Relaxed surfaces of Ta5Ge3 (I4/mcm)

Miller indices refer to the conventional cell with roughly a = 10.1 Å, c = 5.2 Å. A slab's termination, or an adsorbate's site, needn't be the most stable one. Unless it was free, the lattice is the bulk crystal's, which may come from another functional.

A (101) slab (12 Ge and 20 Ta atoms), relaxed in RPBE:
32
Lattice="7.6807 0 0 0.8904 7.6289 0 0 0 23.5199" pbc="T T F"
Ge 2.217 1.967 7.916
Ge 5.96 0.839 8
Ta 1.702 4.556 8.039
Ta 6.794 5.804 8.254
Ta 4.603 3.221 8.408
Ge 3.957 5.87 8.368
Ta 1.57 7.346 8.598
Ta 7.427 2.83 9.165
Ta 3.777 0.436 9.675
Ta 2.778 3.467 10.437
Ge 8.24 5.069 10.428
Ta 5.576 4.97 10.5
Ge 1.333 1.268 10.621
Ta 6.533 0.018 10.713
Ge 5.172 2.319 11.112
Ta 2.818 6.315 11.207
Ta 7.534 2.899 12.313
Ge 5.18 6.894 12.408
Ta 2.929 1.567 12.807
Ge 0.447 0.317 12.899
Ta 4.776 4.244 13.02
Ge 2.112 4.145 13.092
Ta 7.574 5.747 13.082
Ta 5.685 1.149 13.845
Ta 2.925 6.384 14.355
Ta 1.101 1.868 14.922
Ta 5.749 5.993 15.112
Ge 6.394 3.344 15.151
Ta 3.558 3.41 15.266
Ge 3.501 0.746 15.519
Ta 0.969 4.658 15.481
Ge 8.135 7.247 15.604

A (101) slab with O added as an adsorbate (12 Ge, 1 O and 20 Ta atoms), relaxed in RPBE with the first 16 atoms held:
33
Lattice="7.6807 0 0 0.8904 7.6289 0 0 0 23.5199" pbc="T T F"
Ge 2.217 1.967 6.666
Ge 5.96 0.839 6.75
Ta 1.702 4.556 6.789
Ta 6.794 5.804 7.004
Ge 3.957 5.87 7.118
Ta 4.603 3.221 7.158
Ta 1.57 7.346 7.348
Ta 7.427 2.83 7.915
Ta 3.777 0.436 8.425
Ta 2.778 3.467 9.187
Ge 8.24 5.069 9.178
Ta 5.576 4.97 9.25
Ge 1.333 1.268 9.371
Ta 6.533 0.018 9.463
Ge 5.172 2.319 9.862
Ta 2.818 6.315 9.957
Ta 7.537 2.901 11.056
Ge 5.169 6.899 11.142
Ta 2.928 1.571 11.58
Ge 0.462 0.321 11.66
Ta 4.756 4.247 11.752
Ta 7.554 5.758 11.8
Ge 2.095 4.145 11.876
Ta 5.68 1.154 12.553
Ta 2.921 6.385 13.115
Ta 1.101 1.825 13.77
Ge 6.379 3.333 13.849
Ta 5.733 5.94 13.846
Ta 3.6 3.388 14.059
Ge 3.576 0.683 14.226
Ta 0.929 4.663 14.262
Ge 8.124 7.245 14.329
O 1.878 3.177 15.229

A (101) slab with O added as an adsorbate (12 Ge, 1 O and 20 Ta atoms), relaxed in RPBE with the first 16 atoms held:
33
Lattice="7.6807 0 0 0.8904 7.6289 0 0 0 23.5199" pbc="T T F"
Ge 2.217 1.967 6.666
Ge 5.96 0.839 6.75
Ta 1.702 4.556 6.789
Ta 6.794 5.804 7.004
Ge 3.957 5.87 7.118
Ta 4.603 3.221 7.158
Ta 1.57 7.346 7.348
Ta 7.427 2.83 7.915
Ta 3.777 0.436 8.425
Ta 2.778 3.467 9.187
Ge 8.24 5.069 9.178
Ta 5.576 4.97 9.25
Ge 1.333 1.268 9.371
Ta 6.533 0.018 9.463
Ge 5.172 2.319 9.862
Ta 2.818 6.315 9.957
Ta 7.551 2.899 10.988
Ge 5.209 6.895 11.138
Ta 2.952 1.562 11.534
Ge 0.438 0.307 11.63
Ta 4.762 4.264 11.786
Ta 7.573 5.719 11.83
Ge 2.096 4.1 11.983
Ta 5.698 1.188 12.574
Ta 2.942 6.435 13.043
Ta 1.102 1.879 13.604
Ge 6.532 3.481 13.777
Ta 5.792 6.061 13.838
Ge 3.509 0.767 14.236
Ta 3.596 3.424 14.216
Ge 8.159 7.292 14.314
Ta 1.152 4.726 14.538
O 2.54 4.133 15.74

A (001) slab with O added as an adsorbate (24 Ge, 1 O and 40 Ta atoms), relaxed in RPBE with the first 34 atoms held:
65
Lattice="10.2132 0 0 0 10.2132 0 0 0 25.3604" pbc="T T F"
Ge 0 0 6.244
Ta 0 5.107 6.308
Ge 6.826 1.762 7.43
Ge 3.387 8.451 7.43
Ge 1.73 3.336 7.452
Ge 8.483 6.877 7.452
Ta 9.485 2.284 7.634
Ta 0.728 7.929 7.634
Ta 2.28 0.675 7.714
Ta 4.367 2.74 7.739
Ta 7.568 4.378 7.671
Ta 2.645 5.835 7.671
Ta 5.846 7.473 7.739
Ta 7.933 9.539 7.714
Ta 5.107 0 8.536
Ge 5.107 5.107 8.498
Ge 0 0 8.873
Ta 0 5.107 8.857
Ta 7.944 0.768 10.146
Ge 3.423 1.683 10.141
Ta 5.861 2.879 10.087
Ta 2.847 4.351 10.105
Ta 7.366 5.862 10.105
Ta 4.352 7.334 10.087
Ge 6.791 8.53 10.141
Ta 2.27 9.445 10.146
Ta 0.785 2.283 10.156
Ge 8.541 3.409 10.186
Ge 1.672 6.804 10.186
Ta 9.428 7.93 10.156
Ta 5.107 0 11.332
Ge 5.107 5.107 11.361
Ge 0 0 11.5
Ta 0 5.107 11.528
Ge 6.8 1.7 12.728
Ta 4.338 2.814 12.719
Ge 1.694 3.422 12.718
Ta 7.365 4.336 12.713
Ta 2.838 5.872 12.718
Ge 8.524 6.787 12.721
Ta 5.887 7.395 12.708
Ge 3.428 8.516 12.67
Ta 2.262 0.759 12.754
Ta 9.463 2.233 12.765
Ta 0.75 7.982 12.773
Ta 7.95 9.455 12.755
Ge 5.104 5.104 13.993
Ta 5.095 10.209 13.994
Ge 10.194 0.002 14.34
Ta 0.014 5.116 14.31
Ta 0.722 2.358 15.121
Ta 9.47 7.852 15.123
Ta 2.839 4.407 15.155
Ta 7.371 5.775 15.158
Ta 4.367 7.398 15.228
Ta 2.41 9.447 15.17
Ta 7.765 0.731 15.277
Ta 5.823 2.815 15.321
Ge 3.341 1.728 15.417
Ge 8.503 3.377 15.36
Ge 1.714 6.842 15.443
Ge 6.83 8.43 15.441
Ge 5.101 5.129 16.628
Ta 5.097 10.197 16.572
O 6.474 1.394 16.836

A (001) slab with O added as an adsorbate (24 Ge, 1 O and 40 Ta atoms), relaxed in RPBE with the first 34 atoms held:
65
Lattice="10.2132 0 0 0 10.2132 0 0 0 25.3604" pbc="T T F"
Ge 0 0 6.244
Ta 0 5.107 6.308
Ge 6.826 1.762 7.43
Ge 3.387 8.451 7.43
Ge 1.73 3.336 7.452
Ge 8.483 6.877 7.452
Ta 9.485 2.284 7.634
Ta 0.728 7.929 7.634
Ta 2.28 0.675 7.714
Ta 4.367 2.74 7.739
Ta 7.568 4.378 7.671
Ta 2.645 5.835 7.671
Ta 5.846 7.473 7.739
Ta 7.933 9.539 7.714
Ta 5.107 0 8.536
Ge 5.107 5.107 8.498
Ge 0 0 8.873
Ta 0 5.107 8.857
Ta 7.944 0.768 10.146
Ge 3.423 1.683 10.141
Ta 5.861 2.879 10.087
Ta 2.847 4.351 10.105
Ta 7.366 5.862 10.105
Ta 4.352 7.334 10.087
Ge 6.791 8.53 10.141
Ta 2.27 9.445 10.146
Ta 0.785 2.283 10.156
Ge 8.541 3.409 10.186
Ge 1.672 6.804 10.186
Ta 9.428 7.93 10.156
Ta 5.107 0 11.332
Ge 5.107 5.107 11.361
Ge 0 0 11.5
Ta 0 5.107 11.528
Ta 2.267 0.767 12.712
Ge 6.787 1.68 12.694
Ta 4.339 2.806 12.662
Ge 1.695 3.437 12.696
Ta 7.392 4.329 12.709
Ta 2.862 5.884 12.727
Ge 8.522 6.785 12.734
Ta 5.872 7.38 12.712
Ge 3.42 8.532 12.685
Ta 9.475 2.218 12.788
Ta 0.754 7.968 12.75
Ta 7.972 9.453 12.772
Ge 5.14 5.051 13.985
Ta 5.123 10.167 14.048
Ta 0.018 5.106 14.325
Ge 0.092 10.193 14.367
Ge 3.4 1.851 15.069
Ta 0.745 2.383 15.113
Ta 9.484 7.865 15.125
Ta 7.827 0.734 15.177
Ta 2.833 4.477 15.153
Ta 7.39 5.8 15.159
Ta 4.423 7.34 15.151
Ta 5.886 2.797 15.294
Ge 8.513 3.37 15.44
Ge 1.734 6.894 15.4
Ge 6.853 8.466 15.504
Ta 2.522 9.511 15.465
Ta 5.153 0.142 16.649
Ge 5.114 5.074 16.617
O 3.303 10.007 17.196

A (001) slab with O added as an adsorbate (24 Ge, 1 O and 40 Ta atoms), relaxed in RPBE with the first 34 atoms held:
65
Lattice="10.2132 0 0 0 10.2132 0 0 0 25.3604" pbc="T T F"
Ge 0 0 6.244
Ta 0 5.107 6.308
Ge 6.826 1.762 7.43
Ge 3.387 8.451 7.43
Ge 1.73 3.336 7.452
Ge 8.483 6.877 7.452
Ta 9.485 2.284 7.634
Ta 0.728 7.929 7.634
Ta 2.28 0.675 7.714
Ta 4.367 2.74 7.739
Ta 7.568 4.378 7.671
Ta 2.645 5.835 7.671
Ta 5.846 7.473 7.739
Ta 7.933 9.539 7.714
Ta 5.107 0 8.536
Ge 5.107 5.107 8.498
Ge 0 0 8.873
Ta 0 5.107 8.857
Ta 7.944 0.768 10.146
Ge 3.423 1.683 10.141
Ta 5.861 2.879 10.087
Ta 2.847 4.351 10.105
Ta 7.366 5.862 10.105
Ta 4.352 7.334 10.087
Ge 6.791 8.53 10.141
Ta 2.27 9.445 10.146
Ta 0.785 2.283 10.156
Ge 8.541 3.409 10.186
Ge 1.672 6.804 10.186
Ta 9.428 7.93 10.156
Ta 5.107 0 11.332
Ge 5.107 5.107 11.361
Ge 0 0 11.5
Ta 0 5.107 11.528
Ge 6.782 1.69 12.672
Ta 4.326 2.827 12.707
Ge 1.689 3.428 12.714
Ta 7.371 4.332 12.718
Ta 2.843 5.881 12.719
Ge 8.524 6.786 12.715
Ta 5.888 7.386 12.707
Ge 3.432 8.524 12.673
Ta 2.246 0.762 12.76
Ta 9.462 2.229 12.769
Ta 0.751 7.984 12.769
Ta 7.967 9.452 12.759
Ta 5.108 0.001 13.986
Ge 5.107 5.107 13.99
Ta 0 5.106 14.317
Ge 0 -0.001 14.359
Ta 0.73 2.363 15.114
Ta 2.84 4.42 15.146
Ta 7.374 5.792 15.147
Ta 9.482 7.85 15.116
Ta 7.772 0.757 15.163
Ta 5.837 2.81 15.204
Ta 4.375 7.404 15.205
Ta 2.441 9.456 15.165
Ge 3.372 1.742 15.399
Ge 8.492 3.366 15.434
Ge 1.72 6.846 15.435
Ge 6.841 8.47 15.4
Ge 5.106 5.106 16.605
Ta 5.101 10.209 16.753
O 5.096 10.211 18.502

A (001) slab (24 Ge and 40 Ta atoms), relaxed in RPBE with the first 34 atoms held:
64
Lattice="10.2132 0 0 0 10.2132 0 0 0 25.3604" pbc="T T F"
Ge 0 0 6.244
Ta 0 5.107 6.308
Ge 6.826 1.762 7.43
Ge 3.387 8.451 7.43
Ge 1.73 3.336 7.452
Ge 8.483 6.877 7.452
Ta 9.485 2.284 7.634
Ta 0.728 7.929 7.634
Ta 2.28 0.675 7.714
Ta 4.367 2.74 7.739
Ta 7.568 4.378 7.671
Ta 2.645 5.835 7.671
Ta 5.846 7.473 7.739
Ta 7.933 9.539 7.714
Ta 5.107 0 8.536
Ge 5.107 5.107 8.498
Ge 0 0 8.873
Ta 0 5.107 8.857
Ta 7.944 0.768 10.146
Ge 3.423 1.683 10.141
Ta 5.861 2.879 10.087
Ta 2.847 4.351 10.105
Ta 7.366 5.862 10.105
Ta 4.352 7.334 10.087
Ge 6.791 8.53 10.141
Ta 2.27 9.445 10.146
Ta 0.785 2.283 10.156
Ge 8.541 3.409 10.186
Ge 1.672 6.804 10.186
Ta 9.428 7.93 10.156
Ta 5.107 0 11.332
Ge 5.107 5.107 11.361
Ge 0 0 11.5
Ta 0 5.107 11.528
Ge 6.78 1.698 12.673
Ta 4.323 2.824 12.706
Ge 1.686 3.424 12.72
Ta 7.377 4.341 12.716
Ta 2.839 5.875 12.716
Ge 8.53 6.792 12.719
Ta 5.893 7.391 12.703
Ge 3.434 8.515 12.671
Ta 2.26 0.756 12.755
Ta 9.461 2.229 12.772
Ta 0.756 7.988 12.773
Ta 7.954 9.459 12.756
Ge 5.109 5.109 13.988
Ta 5.105 10.212 14.002
Ta 0.003 5.111 14.325
Ge 0.002 0.004 14.358
Ta 0.741 2.37 15.121
Ta 2.83 4.436 15.146
Ta 7.389 5.786 15.146
Ta 9.479 7.851 15.12
Ta 7.758 0.735 15.191
Ta 5.836 2.824 15.229
Ta 4.383 7.397 15.225
Ta 2.461 9.488 15.184
Ge 3.376 1.773 15.411
Ge 8.497 3.35 15.433
Ge 1.724 6.873 15.431
Ge 6.843 8.448 15.404
Ta 5.133 0.024 16.55
Ge 5.11 5.112 16.616
